Crystal record: Fr2TlInCl6 (Fm-3m)

Fr2TlInCl6 was built from Fr2TlInBr6 (Fm-3m; itself a constructed crystal) by replacing Br by Cl.

How was it computed?
r2SCAN: meta-GGA DFT (our DFT code), gave the structure
HSE06: hybrid DFT (VASP), relaxed for itself
PBEsol: plane-wave DFT (VASP), relaxed for itself

Computing times, on virtual CPUs of a shared AMD EPYC server
Method | k-points | One run
r2SCAN (our DFT code) | 4×4×4 | 27 s on 1 CPU
PBEsol (VASP) | 4×4×4 | not given
r2SCAN+SOC (our DFT code) | 4×4×4 | 33 s on 2 CPUs
RS-DDH (VASP) | 2×2×2 | not given
HSE06 (VASP) | 2×2×2 | not given
One run is the wall time to compute the 10-atom cell from scratch, at fixed geometry with those k-points, plus any analysis of its bands, orbitals and charges, which differs between methods. One run of RS-DDH (VASP) leaves out the run for its permittivity. Semilocal runs correct the energies, forces and stresses of HSE06 (VASP) for a coarse k-mesh, and a single run's time leaves them out.

Spin-orbit coupling is left out of the properties listed below, though the crystal holds Tl. The HSE06 k-mesh is coarse, which can put its gap about 0.05 eV off.

Where are the atoms?
The crystal is cubic (Fm-3m). Its primitive cell in JSON:
{"lattice_angstrom": [[0.0, 5.5684, 5.5684], [5.5684, 0.0, 5.5684], [5.5684, 5.5684, 0.0]], "species": ["Cl", "Cl", "Cl", "Cl", "Cl", "Cl", "In", "Tl", "Fr", "Fr"], "fractional": [[0.7271, 0.2729, 0.2729], [0.2729, 0.7271, 0.7271], [0.2729, 0.7271, 0.2729], [0.7271, 0.2729, 0.7271], [0.2729, 0.2729, 0.7271], [0.7271, 0.7271, 0.2729], [0.5, 0.5, 0.5], [0.0, 0.0, 0.0], [0.25, 0.25, 0.25], [0.75, 0.75, 0.75]]}

What is known of its stability?
At 0 K, r2SCAN finds a vibration that is very soft or unstable.

What does the calculation predict?
Property | Method and value
Band gap (eV) | r2SCAN gives 2.97, HSE06 gives 3.62, PBEsol gives 2.26
Formation energy (eV/atom) | r2SCAN gives −1.758, HSE06 gives −1.575, PBEsol gives −1.504
Volume per atom (Å³) | r2SCAN gives 34.53, HSE06 gives 35.30, PBEsol gives 33.25
Mean static permittivity | r2SCAN gives 11.7

In r2SCAN the gap is indirect; the valence edge is mainly Cl p and Tl s; the conduction edge is mainly In s and Tl p. The hybrid RS-DDH in the program VASP disagrees on the band gap, giving 4.55 eV.